Relaxed point defects in Sm5As2K3Sr16S22 (Immm)

Each is one defect in a periodic cell, named by the atoms that it adds and removes. Nearby atoms may have rearranged, and its site needn't be the most stable one. Unless it was free, the lattice is the bulk crystal's, which may come from another functional.

One S vacancy (As4K6S43Sm10Sr32, net moment 1 μB), relaxed in r2SCAN+rVV10:
95
Lattice="8.4907 0 11.9674 0 0 23.9349 12.736 -12.7281 5.9837" pbc="T T T"
S 4.245 -4.233 2.994
As 0.041 0 2.992
S 6.483 -6.233 5.985
Sr 4.246 -4.222 5.993
Sm 0.004 0 5.992
K 4.245 0 6.022
S 8.488 -4.271 8.802
S 8.491 -8.481 8.977
Sr 6.373 -6.361 8.978
Sr 10.607 -6.362 8.978
Sr 2.133 -2.127 8.981
Sr 6.358 -2.128 8.98
S 4.245 0 9.158
S 10.788 -10.561 11.968
S 14.699 -10.56 11.956
Sm 12.732 -8.482 11.976
S 10.727 -6.495 11.972
Sr 4.246 -4.233 11.971
K 8.487 -4.248 11.962
S 2.176 -1.952 11.971
S 6.315 -1.952 11.971
Sm 0.005 0 11.964
Sm 4.245 0 11.966
Sm 8.486 0 11.963
S 12.738 -8.454 14.787
S 4.246 0 14.777
Sr 10.621 -10.584 14.953
Sr 14.869 -10.601 14.965
S 8.49 -8.481 14.965
Sr 10.612 -6.375 14.963
Sr 14.861 -6.375 14.964
Sr 10.55 -2.21 14.959
Sr 2.133 -2.123 14.959
Sr 6.358 -2.123 14.959
S 8.482 -4.285 15.134
K 12.739 -8.481 17.948
S 10.454 -2.168 17.939
K 4.245 0 17.935
S 14.912 -10.776 17.955
S 19.051 -10.776 17.955
Sr 16.982 -8.495 17.955
S 6.482 -6.233 17.955
S 10.498 -6.235 17.955
Sr 4.244 -4.212 17.951
Sm 8.487 -4.247 17.96
S 6.543 -2.167 17.952
S 8.493 -4.274 20.77
Sr 14.869 -10.605 20.943
Sr 19.094 -10.605 20.942
Sr 10.676 -10.518 20.942
Sr 6.366 -6.354 20.947
Sr 10.616 -6.353 20.948
S 12.737 -4.251 20.95
Sr 6.376 -2.144 20.937
As 0.003 0 20.95
As 8.487 0 20.95
S 12.744 -8.445 21.117
S 4.245 0 21.097
Sm 4.245 0 23.782
S 10.772 -10.561 23.922
S 14.684 -10.563 23.935
Sm 12.739 -8.481 23.944
Sr 16.98 -8.516 23.935
S 10.729 -6.496 23.936
S 14.744 -6.498 23.937
Sr 4.244 -4.24 23.935
K 8.494 -4.247 23.931
S 2.209 -1.941 23.956
S 6.281 -1.94 23.955
S 12.733 -8.457 26.754
Sr 14.849 -10.584 26.92
S 8.491 -8.478 26.933
Sr 10.618 -6.367 26.929
Sr 14.852 -6.366 26.929
S 12.736 -4.247 26.928
Sr 6.431 -2.21 26.926
As 8.449 0 26.926
S 8.498 -4.283 27.101
S 14.945 -10.787 29.94
S 19.017 -10.788 29.939
K 12.732 -8.48 29.914
Sr 16.98 -8.488 29.919
S 10.499 -6.23 29.921
Sm 8.494 -4.247 29.928
S 6.526 -2.167 29.906
S 10.438 -2.165 29.919
Sm 8.486 0 29.926
Sr 14.795 -10.518 32.91
S 16.981 -8.495 32.913
S 12.735 -4.247 32.916
Sr 10.604 -2.144 32.904
S 12.728 -8.443 33.085
Sr 16.982 -8.506 35.912
S 14.744 -6.493 35.906
Sr 19.094 -10.6 38.899
